Relaxed structures from a DFT study of interstitial O at the coincidence interface of Si-terminated CoSi2(111) with Si-terminated 3C-SiC(111)

They can include metastable forms and reference structures, such as a clean host or a free molecule. Learned potentials proposed many of the starting structures, and made any amorphous part.

A periodic cell (C52Co36OSi124), relaxed in r2SCAN with the first 53 atoms held:
213
Lattice="11.2757 0 0 -5.6379 9.765 0 0 0 22.6216" pbc="T T T"
Co 0.56 2.131 0.224
Co 3.724 2.077 0.18
Co 7.621 2.184 0.18
Co 5.58 5.506 0.18
Co -4.067 8.218 0.224
Co 3.518 9.182 0.224
Co -1.726 5.23 0.847
Co 1.977 5.653 0.847
Co -0.24 8.648 0.847
Si 2.005 0.775 1.145
Si 9.608 1.346 1.145
Si 5.312 7.645 1.145
Si 5.624 1.184 1.162
Si 0.259 4.25 1.183
Si 3.857 4.306 1.162
Si 7.444 4.276 1.162
Si -2.081 7.419 1.183
Si 1.834 7.861 1.183
Si 0.004 0 19.827
Si 6.062 1.487 19.945
Si 0.769 2.977 19.949
Si 3.901 3.776 19.945
Si 6.963 4.503 19.945
Si -3.438 7.615 19.949
Si 2.681 8.939 19.949
Si 2.999 0.852 20.002
Si 9.044 2.169 20.002
Si -1.332 5.279 19.962
Si 1.738 5.97 19.962
Si 4.882 6.745 20.002
Si -0.395 8.283 19.962
C -0.994 3.494 20.524
C 2.13 4.197 20.493
C -3.062 5.826 20.493
C 3.115 7.154 20.524
C -2.11 8.883 20.524
C 0.944 9.508 20.493
C 9.593 0.386 20.564
C 1.181 1.268 20.564
C 4.352 2.074 20.629
C 7.309 2.729 20.629
C 5.264 4.963 20.629
C 0.004 6.51 20.604
C 6.151 8.112 20.564
Si 5.642 3.255 22.177
Si 0.004 0 22.281
Si 2.08 3.745 22.298
Si -3.429 6.095 22.298
Si 1.361 9.69 22.298
Si -1.45 3.329 22.35
Si 3.486 6.842 22.35
Si -2.024 9.36 22.35
Si 0.004 6.51 22.529
Si 0.13 2.163 2.624
Si 3.728 2.166 2.6
Si 7.516 2.201 2.601
Si 5.604 5.468 2.599
Si -3.876 8.572 2.614
Si 3.689 8.846 2.622
Si 1.837 5.41 2.992
Si -1.953 5.493 2.987
Si 0.022 8.741 2.993
Co 1.915 0.992 3.394
Co 5.637 1.164 3.438
Co 9.426 1.225 3.379
Co -0.066 4.33 3.446
Co 3.746 4.33 3.421
Co 7.442 4.374 3.435
Co 5.498 7.621 3.394
Co 1.9 7.621 3.462
Co -1.914 7.674 3.467
Si 11.225 0.042 4.216
Si 7.552 0.093 4.241
Si 1.87 3.199 4.238
Si 5.607 3.294 4.241
Si 3.767 0.063 4.316
Si 9.326 3.302 4.302
Si -0.018 6.535 4.31
Si 3.739 6.507 4.301
Si 7.408 6.56 4.257
Si 1.837 1.106 5.71
Si 9.341 1.16 5.72
Si 5.566 7.648 5.703
Si 5.58 1.127 5.761
Si -0.026 4.365 5.775
Si 3.724 4.396 5.755
Si 7.49 4.393 5.764
Si -1.876 7.607 5.763
Si 1.852 7.652 5.782
Co 7.438 0.046 6.528
Co 11.134 0.099 6.459
Co 1.851 3.296 6.527
Co 5.601 3.307 6.507
Co 3.703 0.007 6.611
Co -1.899 3.329 6.574
Co -0.017 6.539 6.572
Co -3.788 6.573 6.574
Co 3.711 6.579 6.584
Si 3.734 2.209 7.224
Si 7.488 2.226 7.221
Si 5.593 5.473 7.227
Si -3.741 8.675 7.176
Si -0.027 2.245 7.372
Si -1.905 5.473 7.373
Si 1.862 5.467 7.367
Si -0.044 8.707 7.37
Si 3.649 8.761 7.376
O -4.988 9.303 8.085
Si 7.413 0.037 8.821
Si -1.806 3.287 8.845
Si 1.911 3.346 8.816
Si 5.628 3.296 8.78
Si -0.008 6.534 8.827
Si 3.706 6.636 8.85
Si -3.748 6.554 8.908
Si -1.958 9.707 8.897
Co 3.759 2.18 9.434
Co 7.526 2.219 9.432
Co 5.601 5.479 9.432
Si -5.605 9.763 9.597
Co 0.173 2.24 9.838
Co -1.812 5.405 9.756
Co 1.879 5.546 9.791
Co -0.107 8.652 9.783
Co 3.611 8.834 9.818
Si 5.651 1.153 10.16
Si 3.778 4.324 10.162
Si 0.068 4.395 10.216
Si 7.45 4.382 10.151
Si 1.8 7.685 10.224
Si 2.08 1.067 10.333
Si 9.373 1.316 10.257
Si -1.916 7.53 10.26
Si 5.427 7.481 10.367
Co -3.833 8.541 10.371
Si -1.333 5.265 12.302
Si 1.757 5.923 12.283
Si -0.357 8.286 12.307
Si 0.799 2.921 12.356
Si -3.437 7.585 12.436
Si 2.721 8.926 12.354
Si 3.025 0.766 12.499
Si 6.085 1.474 12.461
Si 9.118 2.169 12.466
Si 3.922 3.749 12.46
Si 6.983 4.483 12.467
Si 4.844 6.742 12.53
Si -5.528 9.689 12.573
C 0.023 6.493 12.94
C -0.901 3.486 13.016
C 2.147 4.183 12.999
C -3.024 5.784 13.031
C 3.07 7.179 13.034
C 0.961 9.488 13.008
C 9.619 0.423 13.073
C 1.301 1.241 13.139
C 4.352 2.001 13.073
C 7.394 2.712 13.066
C 5.249 4.978 13.082
C -2.091 8.793 13.071
C 6.121 7.978 13.201
Si -0.87 3.497 14.913
Si 2.165 4.232 14.912
Si -3.006 5.758 14.933
Si 0.018 6.496 14.861
Si 3.05 7.218 14.924
Si -2.118 8.767 14.946
Si 0.907 9.486 14.916
Si 9.571 0.456 14.966
Si 1.309 1.252 15
Si 4.352 1.997 14.965
Si 7.394 2.726 14.958
Si 5.237 4.989 14.971
Si 6.11 7.991 15.038
C 0.436 4.749 15.52
C -1.7 7.004 15.535
C 1.317 7.731 15.527
C 4.808 0.247 15.566
C 7.83 0.968 15.56
C -0.44 1.748 15.557
C 2.613 2.506 15.577
C 5.661 3.237 15.572
C 8.687 3.992 15.558
C 3.485 5.48 15.554
C 6.546 6.233 15.595
C 4.35 8.468 15.572
C -3.857 9.267 15.579
Si -0.451 1.75 17.435
Si 0.43 4.755 17.425
Si -1.707 7.011 17.433
Si 1.313 7.736 17.428
Si 4.353 8.477 17.443
Si -3.867 9.279 17.447
Si 4.777 0.25 17.461
Si 7.813 0.959 17.454
Si 2.595 2.524 17.461
Si 5.654 3.245 17.454
Si 8.69 3.983 17.458
Si 3.49 5.506 17.455
Si 6.555 6.251 17.472
C -5.627 9.758 17.981
C 3.035 0.792 18.091
C 6.072 1.492 18.066
C 9.089 2.209 18.087
C 0.835 3.005 18.05
C 3.923 3.764 18.066
C 6.964 4.482 18.07
C -1.294 5.26 18.063
C 1.739 5.992 18.061
C 4.828 6.742 18.089
C -3.428 7.538 18.057
C -0.411 8.256 18.065
C 2.625 8.964 18.055

A slab (C52Co36OSi124, net moment 1 μB), relaxed in r2SCAN with the first 53 atoms held:
213
Lattice="11.2757 0 0 -5.6379 9.765 0 0 0 33.52" pbc="T T F"
Si 0.004 0 13.895
Si 6.061 1.487 14.012
Si 0.769 2.977 14.017
Si 3.901 3.776 14.012
Si 6.963 4.503 14.012
Si -1.332 5.278 14.03
Si 1.738 5.97 14.03
Si -3.438 7.615 14.017
Si -0.395 8.283 14.03
Si 2.681 8.939 14.017
Si 2.999 0.852 14.07
Si 9.044 2.168 14.07
Si 4.882 6.745 14.07
C 9.593 0.386 14.632
C 1.181 1.268 14.632
C -0.994 3.494 14.591
C 2.13 4.197 14.561
C -3.062 5.826 14.561
C 3.115 7.154 14.591
C 6.151 8.112 14.632
C -2.11 8.883 14.591
C 0.944 9.508 14.561
C 4.352 2.074 14.696
C 7.309 2.729 14.696
C 5.264 4.963 14.696
C 0.004 6.51 14.671
Si 5.642 3.255 16.244
Si 0.004 0 16.348
Si -1.45 3.329 16.417
Si 2.08 3.745 16.365
Si -3.429 6.095 16.365
Si 3.485 6.842 16.417
Si -2.024 9.36 16.417
Si 1.361 9.69 16.365
Si 0.004 6.51 16.596
Co 0.56 2.131 16.913
Co 3.724 2.077 16.869
Co 7.621 2.183 16.869
Co 5.58 5.505 16.869
Co -4.067 8.218 16.913
Co 3.518 9.182 16.913
Co -1.726 5.23 17.536
Co 1.977 5.653 17.536
Co -0.24 8.648 17.536
Si 2.005 0.775 17.835
Si 9.608 1.346 17.835
Si 5.312 7.645 17.835
Si 5.624 1.184 17.851
Si 0.259 4.25 17.872
Si 3.857 4.306 17.851
Si 7.444 4.276 17.851
Si -2.081 7.419 17.872
Si 1.834 7.861 17.872
O 1.152 8.375 5.325
Si 3.054 0.759 6.463
Si 9.075 2.255 6.469
Si 0.876 2.995 6.489
Si 3.91 3.757 6.518
Si 6.943 4.522 6.516
Si -1.289 5.269 6.491
Si 1.747 5.971 6.503
Si 4.766 6.769 6.496
Si -3.422 7.506 6.456
Si -0.151 8.299 6.514
Si 2.336 8.916 6.517
Si 5.607 9.739 6.452
Si 6.069 1.508 6.615
C -2.044 8.754 6.949
C 9.44 0.435 6.95
C 1.288 1.227 7.056
C 4.324 2.012 7.123
C 7.37 2.776 7.123
C -0.868 3.495 7.066
C 2.176 4.233 7.108
C 5.205 5.02 7.103
C -3.017 5.763 7.096
C 0.029 6.509 7.095
C 3.019 7.251 7.094
C 6.1 8.008 7.061
C 0.842 9.609 7.363
Si 9.504 0.472 8.939
Si -2.121 8.763 8.94
Si 1.296 1.247 8.961
Si 4.323 2.007 9.025
Si 7.378 2.759 9.025
Si -0.869 3.501 8.972
Si 2.169 4.256 9.006
Si 5.211 5.014 9.006
Si -3.019 5.76 8.998
Si 0.011 6.509 8.999
Si 3.034 7.254 8.998
Si 6.092 8.009 8.966
Si 0.855 9.545 9.158
C -0.458 1.734 9.55
C 2.584 2.506 9.616
C 5.636 3.259 9.621
C 8.687 4.005 9.622
C 0.43 4.755 9.603
C 3.474 5.513 9.622
C 6.524 6.262 9.608
C -1.719 7.018 9.596
C 1.305 7.755 9.646
C 4.346 8.499 9.573
C -3.869 9.264 9.551
C 4.741 0.261 9.671
C 7.82 1.013 9.663
Si 7.817 0.982 11.54
Si -0.459 1.744 11.465
Si 2.575 2.523 11.514
Si 5.64 3.257 11.512
Si 8.687 3.992 11.525
Si 0.422 4.757 11.504
Si 3.485 5.52 11.525
Si 6.54 6.269 11.508
Si -1.721 7.025 11.501
Si 1.311 7.742 11.528
Si 4.354 8.494 11.475
Si -3.879 9.28 11.465
Si 4.737 0.258 11.552
C -5.629 9.762 12.025
C 6.058 1.501 12.128
C 0.821 3.002 12.103
C 3.909 3.769 12.122
C 6.954 4.496 12.122
C -1.302 5.271 12.128
C 1.734 5.994 12.136
C 4.822 6.758 12.139
C -3.442 7.548 12.107
C -0.422 8.264 12.137
C 2.63 8.977 12.118
C 3.007 0.795 12.154
C 9.094 2.221 12.153
Si 0.163 2.14 19.316
Si 3.758 2.136 19.304
Si 7.552 2.181 19.304
Si 5.617 5.444 19.305
Si -3.857 8.556 19.317
Si 3.708 8.829 19.317
Si 1.872 5.361 19.683
Si -1.925 5.463 19.683
Si 0.062 8.701 19.683
Co 1.945 0.96 20.085
Co 5.684 1.135 20.127
Co 9.478 1.198 20.085
Co 3.785 4.277 20.126
Co 7.456 4.349 20.128
Co 1.941 7.577 20.149
Co 5.504 7.603 20.085
Co -0.04 4.295 20.151
Co -1.891 7.653 20.151
Si 7.595 0.06 20.937
Si 1.9 3.158 20.937
Si 7.43 6.542 20.937
Si -5.634 9.764 20.915
Si 3.814 0.042 20.996
Si 5.641 3.254 20.97
Si 9.338 3.277 20.996
Si 3.773 6.443 20.995
Si 0.004 6.508 21.005
Si 1.895 1.054 22.445
Si 9.424 1.101 22.445
Si 5.618 7.598 22.445
Si 5.658 1.091 22.477
Si 0.001 4.327 22.486
Si 3.77 4.321 22.477
Si 7.51 4.341 22.478
Si -1.876 7.602 22.486
Si 1.898 7.59 22.485
Co 7.545 0 23.213
Co 1.881 3.232 23.212
Co -3.764 6.522 23.213
Co -5.629 9.761 23.216
Co 3.783 0.001 23.257
Co -1.884 3.263 23.257
Co 5.646 3.251 23.253
Co 0.007 6.506 23.252
Co 3.763 6.489 23.255
Si -0.001 2.166 24.03
Si 3.761 2.166 24.04
Si 7.529 2.162 24.04
Si 5.647 5.427 24.039
Si -3.747 8.684 24.032
Si 3.771 8.668 24.03
Si -1.879 5.436 24.053
Si 1.877 5.408 24.053
Si 0.023 8.675 24.054
Si 1.884 3.247 25.53
Si -3.752 6.509 25.531
Si 0.008 6.505 25.548
Si -5.63 9.76 25.533
Si 1.891 9.761 25.53
Si -1.872 3.256 25.554
Si 5.645 3.25 25.562
Si 3.761 6.503 25.552
Si -1.866 9.757 25.554
Co 0.009 2.163 26.315
Co 3.764 2.169 26.323
Co 7.523 2.162 26.324
Co -1.88 5.428 26.343
Co 1.885 5.409 26.342
Co 5.65 5.421 26.323
Co -3.754 8.675 26.317
Co 0.02 8.678 26.343
Co 3.768 8.678 26.316
Si 1.889 1.078 26.974
Si 5.644 1.08 26.991
Si 9.406 1.082 26.975
Si -0.001 4.333 26.996
Si 3.769 4.337 26.989
Si 7.526 4.333 26.99
Si -1.868 7.6 26.997
Si 1.895 7.583 26.996
Si 5.644 7.591 26.975

A slab (C52Co36OSi124, net moment 1 μB), relaxed in r2SCAN with the first 53 atoms held:
213
Lattice="11.2757 0 0 -5.6379 9.765 0 0 0 33.52" pbc="T T F"
Si 0.004 0 13.895
Si 6.061 1.487 14.012
Si 0.769 2.977 14.017
Si 3.901 3.776 14.012
Si 6.963 4.503 14.012
Si -1.332 5.278 14.03
Si 1.738 5.97 14.03
Si -3.438 7.615 14.017
Si -0.395 8.283 14.03
Si 2.681 8.939 14.017
Si 2.999 0.852 14.07
Si 9.044 2.168 14.07
Si 4.882 6.745 14.07
C 9.593 0.386 14.632
C 1.181 1.268 14.632
C -0.994 3.494 14.591
C 2.13 4.197 14.561
C -3.062 5.826 14.561
C 3.115 7.154 14.591
C 6.151 8.112 14.632
C -2.11 8.883 14.591
C 0.944 9.508 14.561
C 4.352 2.074 14.696
C 7.309 2.729 14.696
C 5.264 4.963 14.696
C 0.004 6.51 14.671
Si 5.642 3.255 16.244
Si 0.004 0 16.348
Si -1.45 3.329 16.417
Si 2.08 3.745 16.365
Si -3.429 6.095 16.365
Si 3.485 6.842 16.417
Si -2.024 9.36 16.417
Si 1.361 9.69 16.365
Si 0.004 6.51 16.596
Co 0.56 2.131 16.913
Co 3.724 2.077 16.869
Co 7.621 2.183 16.869
Co 5.58 5.505 16.869
Co -4.067 8.218 16.913
Co 3.518 9.182 16.913
Co -1.726 5.23 17.536
Co 1.977 5.653 17.536
Co -0.24 8.648 17.536
Si 2.005 0.775 17.835
Si 9.608 1.346 17.835
Si 5.312 7.645 17.835
Si 5.624 1.184 17.851
Si 0.259 4.25 17.872
Si 3.857 4.306 17.851
Si 7.444 4.276 17.851
Si -2.081 7.419 17.872
Si 1.834 7.861 17.872
O 0.293 5.359 5.323
Si 4.747 6.734 6.449
Si 3.035 0.751 6.51
Si 6.072 1.514 6.514
Si 9.118 2.26 6.495
Si 0.885 2.973 6.51
Si 3.905 3.769 6.502
Si 6.985 4.506 6.465
Si -1.013 5.294 6.513
Si 1.476 5.912 6.512
Si -3.444 7.514 6.463
Si 2.568 9.015 6.469
Si 5.636 9.749 6.488
Si -0.432 8.27 6.601
C 2.942 7.197 6.945
C -2.908 5.746 6.958
C 9.534 0.485 7.073
C 1.3 1.227 7.098
C 4.33 2.013 7.098
C 7.387 2.76 7.095
C -0.838 3.505 7.093
C 2.157 4.252 7.104
C 5.233 5.007 7.075
C 6.069 7.984 7.057
C -2.174 8.774 7.108
C 0.863 9.536 7.123
C -0.018 6.609 7.351
Si 3.006 7.237 8.936
Si 9.535 0.488 8.976
Si 1.297 1.25 8.995
Si 4.332 2.007 9.004
Si 7.381 2.754 8.998
Si -0.858 3.505 8.998
Si 2.168 4.261 9.009
Si 5.222 5.008 8.979
Si -2.982 5.753 8.952
Si 6.081 7.999 8.961
Si -2.172 8.767 9.01
Si 0.867 9.52 9.024
Si -0.004 6.546 9.145
C 4.761 0.255 9.628
C 7.809 0.998 9.617
C -0.445 1.749 9.592
C 2.594 2.51 9.615
C 5.643 3.256 9.605
C 8.689 4.003 9.608
C 0.435 4.759 9.644
C 3.48 5.513 9.599
C 6.545 6.251 9.571
C 4.33 8.482 9.55
C -3.904 9.266 9.596
C -1.75 7.024 9.656
C 1.322 7.778 9.655
Si 4.754 0.257 11.529
Si 7.805 0.977 11.515
Si -0.456 1.75 11.485
Si 2.583 2.524 11.514
Si 5.642 3.256 11.501
Si 8.684 3.993 11.518
Si 0.428 4.752 11.527
Si 3.488 5.523 11.512
Si 6.548 6.263 11.493
Si -1.74 7.023 11.533
Si 1.323 7.761 11.532
Si 4.346 8.484 11.465
Si -3.896 9.281 11.487
C 5.633 9.759 12.032
C 3.014 0.791 12.145
C 6.059 1.502 12.122
C 9.085 2.219 12.143
C 0.829 2.999 12.119
C 3.912 3.772 12.117
C 6.955 4.495 12.116
C -1.303 5.266 12.136
C 1.739 6.002 12.134
C 4.826 6.754 12.127
C -3.454 7.548 12.122
C -0.421 8.264 12.135
C 2.634 8.984 12.121
Si 0.162 2.143 19.316
Si 3.758 2.139 19.304
Si 7.553 2.184 19.304
Si 5.617 5.447 19.305
Si -3.857 8.559 19.316
Si 3.707 8.832 19.317
Si 1.871 5.366 19.683
Si -1.924 5.469 19.683
Si 0.062 8.708 19.683
Co 1.945 0.963 20.085
Co 5.684 1.141 20.128
Co 9.478 1.201 20.085
Co 3.785 4.281 20.125
Co 7.457 4.353 20.127
Co 5.505 7.606 20.085
Co -0.04 4.299 20.15
Co 1.94 7.582 20.151
Co -1.891 7.659 20.151
Si 0.004 0.002 20.915
Si 7.595 0.065 20.938
Si 1.9 3.162 20.937
Si 7.431 6.546 20.937
Si 3.814 0.047 20.997
Si 5.641 3.26 20.97
Si 9.338 3.28 20.996
Si 3.772 6.447 20.994
Si 0.004 6.513 21.005
Si 1.895 1.06 22.445
Si 9.424 1.107 22.445
Si 5.618 7.604 22.445
Si 5.657 1.098 22.478
Si 0 4.332 22.485
Si 3.769 4.327 22.476
Si 7.511 4.347 22.478
Si -1.876 7.608 22.486
Si 1.898 7.596 22.486
Co 0.008 0.002 23.216
Co 7.545 0.006 23.213
Co 1.88 3.238 23.212
Co -3.764 6.528 23.213
Co 3.783 0.008 23.257
Co -1.884 3.269 23.256
Co 5.646 3.258 23.253
Co 0.007 6.512 23.252
Co 3.762 6.495 23.255
Si -0.001 2.172 24.03
Si 3.761 2.172 24.04
Si 7.528 2.169 24.04
Si 5.647 5.434 24.039
Si -3.747 8.69 24.032
Si 3.77 8.674 24.03
Si -1.879 5.442 24.054
Si 1.877 5.414 24.052
Si 0.023 8.681 24.054
Si 0.008 0.002 25.533
Si 7.529 0.003 25.531
Si 1.884 3.254 25.53
Si -3.753 6.516 25.531
Si 0.008 6.512 25.547
Si 3.772 -0.001 25.554
Si -1.872 3.263 25.554
Si 5.645 3.257 25.562
Si 3.761 6.51 25.552
Co 0.009 2.17 26.315
Co 3.764 2.176 26.323
Co 7.522 2.169 26.324
Co -1.88 5.436 26.343
Co 1.884 5.416 26.342
Co 5.65 5.428 26.323
Co -3.754 8.682 26.317
Co 0.019 8.685 26.343
Co 3.768 8.686 26.316
Si 1.888 1.085 26.974
Si 5.643 1.087 26.99
Si 9.406 1.089 26.975
Si -0.001 4.34 26.996
Si 3.768 4.344 26.989
Si 7.525 4.341 26.99
Si -1.868 7.607 26.997
Si 1.894 7.59 26.996
Si 5.644 7.599 26.974

A slab (C52Co36OSi124, net moment 0.9 μB), relaxed in r2SCAN with the first 53 atoms held:
213
Lattice="11.2757 0 0 -5.6379 9.765 0 0 0 33.52" pbc="T T F"
Si 0.004 0 13.895
Si 6.061 1.487 14.012
Si 0.769 2.977 14.017
Si 3.901 3.776 14.012
Si 6.963 4.503 14.012
Si -1.332 5.278 14.03
Si 1.738 5.97 14.03
Si -3.438 7.615 14.017
Si -0.395 8.283 14.03
Si 2.681 8.939 14.017
Si 2.999 0.852 14.07
Si 9.044 2.168 14.07
Si 4.882 6.745 14.07
C 9.593 0.386 14.632
C 1.181 1.268 14.632
C -0.994 3.494 14.591
C 2.13 4.197 14.561
C -3.062 5.826 14.561
C 3.115 7.154 14.591
C 6.151 8.112 14.632
C -2.11 8.883 14.591
C 0.944 9.508 14.561
C 4.352 2.074 14.696
C 7.309 2.729 14.696
C 5.264 4.963 14.696
C 0.004 6.51 14.671
Si 5.642 3.255 16.244
Si 0.004 0 16.348
Si -1.45 3.329 16.417
Si 2.08 3.745 16.365
Si -3.429 6.095 16.365
Si 3.485 6.842 16.417
Si -2.024 9.36 16.417
Si 1.361 9.69 16.365
Si 0.004 6.51 16.596
Co 0.56 2.131 16.913
Co 3.724 2.077 16.869
Co 7.621 2.183 16.869
Co 5.58 5.505 16.869
Co -4.067 8.218 16.913
Co 3.518 9.182 16.913
Co -1.726 5.23 17.536
Co 1.977 5.653 17.536
Co -0.24 8.648 17.536
Si 2.005 0.775 17.835
Si 9.608 1.346 17.835
Si 5.312 7.645 17.835
Si 5.624 1.184 17.851
Si 0.259 4.25 17.872
Si 3.857 4.306 17.851
Si 7.444 4.276 17.851
Si -2.081 7.419 17.872
Si 1.834 7.861 17.872
O 3.098 0.686 4.803
Si 3.049 0.764 6.348
Si 0.022 0.014 6.509
Si 6.047 1.526 6.501
Si 9.105 2.254 6.496
Si 0.882 2.992 6.506
Si 3.916 3.743 6.521
Si 6.944 4.507 6.512
Si -1.315 5.242 6.485
Si 1.758 6.001 6.482
Si 4.787 6.758 6.493
Si -3.455 7.505 6.496
Si 2.615 9.008 6.487
Si -0.453 8.274 6.811
C 9.54 0.497 7.084
C 1.322 1.252 7.092
C 4.329 1.998 7.114
C 7.375 2.752 7.103
C -0.86 3.505 7.086
C 2.177 4.259 7.091
C 5.213 5.011 7.104
C -3.027 5.752 7.108
C 0.004 6.517 7.054
C 3.044 7.259 7.082
C 6.089 8.016 7.079
C -2.168 8.766 7.102
C 0.859 9.513 7.069
Si 9.544 0.494 8.986
Si 1.304 1.263 8.977
Si 4.333 2.01 8.998
Si 7.373 2.753 9.003
Si -0.868 3.502 8.986
Si 2.178 4.261 8.997
Si 5.215 5.011 9.005
Si -3.026 5.75 9.007
Si 0.004 6.507 9.016
Si 3.046 7.258 8.988
Si 6.088 8.012 8.985
Si -2.172 8.765 9.017
Si 0.862 9.516 9.027
C 4.763 0.253 9.629
C 7.804 0.991 9.609
C -0.441 1.754 9.592
C 2.598 2.516 9.616
C 5.641 3.255 9.617
C 8.682 3.996 9.623
C 0.434 4.76 9.599
C 3.478 5.517 9.618
C 6.523 6.262 9.615
C -1.726 7.01 9.617
C 1.307 7.757 9.607
C 4.347 8.502 9.589
C -3.895 9.276 9.597
Si 4.755 0.258 11.531
Si 7.801 0.971 11.516
Si -0.453 1.753 11.482
Si 2.584 2.528 11.512
Si 5.642 3.257 11.506
Si 8.682 3.986 11.525
Si 0.425 4.761 11.507
Si 3.487 5.522 11.523
Si 6.539 6.268 11.514
Si -1.722 7.017 11.515
Si 1.31 7.75 11.512
Si 4.353 8.492 11.484
Si -3.888 9.285 11.489
C 0.003 0 12.038
C 3.018 0.795 12.145
C 6.06 1.501 12.123
C 9.085 2.213 12.142
C 0.829 3.008 12.109
C 3.913 3.773 12.122
C 6.954 4.495 12.122
C -1.302 5.264 12.13
C 1.734 6.001 12.128
C 4.822 6.758 12.143
C -3.443 7.548 12.113
C -0.42 8.263 12.13
C 2.626 8.977 12.11
Si 0.162 2.144 19.316
Si 3.758 2.141 19.304
Si 7.552 2.185 19.305
Si 5.616 5.449 19.305
Si -3.858 8.56 19.316
Si 3.707 8.833 19.317
Si 1.87 5.369 19.684
Si -1.926 5.472 19.683
Si 0.062 8.711 19.683
Co 1.944 0.965 20.085
Co 5.683 1.144 20.129
Co 9.477 1.203 20.085
Co -0.042 4.301 20.149
Co 3.783 4.284 20.125
Co 7.457 4.355 20.127
Co 5.504 7.608 20.085
Co 1.939 7.585 20.151
Co -1.891 7.662 20.151
Si 0.003 0.004 20.915
Si 7.594 0.068 20.938
Si 1.898 3.165 20.936
Si 7.43 6.548 20.937
Si 3.814 0.05 20.997
Si 5.64 3.263 20.97
Si 9.337 3.283 20.996
Si 3.771 6.45 20.994
Si 0.002 6.515 21.005
Si 1.894 1.063 22.445
Si 9.423 1.11 22.445
Si 5.617 7.606 22.445
Si 5.657 1.101 22.478
Si -0.001 4.335 22.485
Si 3.768 4.33 22.476
Si 7.51 4.35 22.478
Si -1.877 7.611 22.486
Si 1.897 7.599 22.486
Co 0.007 0.004 23.217
Co 7.544 0.009 23.214
Co 1.879 3.241 23.212
Co -3.765 6.531 23.213
Co 3.782 0.011 23.257
Co -1.885 3.272 23.256
Co 5.644 3.261 23.254
Co 0.006 6.515 23.251
Co 3.761 6.498 23.255
Si -0.002 2.175 24.03
Si 3.76 2.175 24.04
Si 7.527 2.172 24.04
Si 5.645 5.437 24.04
Si -3.748 8.693 24.032
Si 3.769 8.677 24.031
Si -1.88 5.445 24.054
Si 1.876 5.417 24.052
Si 0.022 8.684 24.054
Si 0.007 0.005 25.533
Si 7.528 0.006 25.531
Si 1.883 3.257 25.529
Si -3.754 6.52 25.531
Si 0.007 6.515 25.547
Si 3.771 0.003 25.554
Si -1.874 3.266 25.554
Si 5.644 3.261 25.563
Si 3.759 6.513 25.552
Co 0.008 2.173 26.316
Co 3.763 2.18 26.323
Co 7.521 2.172 26.324
Co -1.881 5.439 26.343
Co 1.883 5.419 26.342
Co 5.649 5.432 26.323
Co -3.755 8.685 26.317
Co 0.018 8.688 26.343
Co 3.766 8.689 26.316
Si 1.887 1.089 26.975
Si 5.642 1.091 26.991
Si 9.405 1.093 26.976
Si -0.002 4.344 26.996
Si 3.767 4.347 26.989
Si 7.524 4.344 26.99
Si -1.869 7.61 26.997
Si 1.893 7.593 26.996
Si 5.643 7.602 26.975
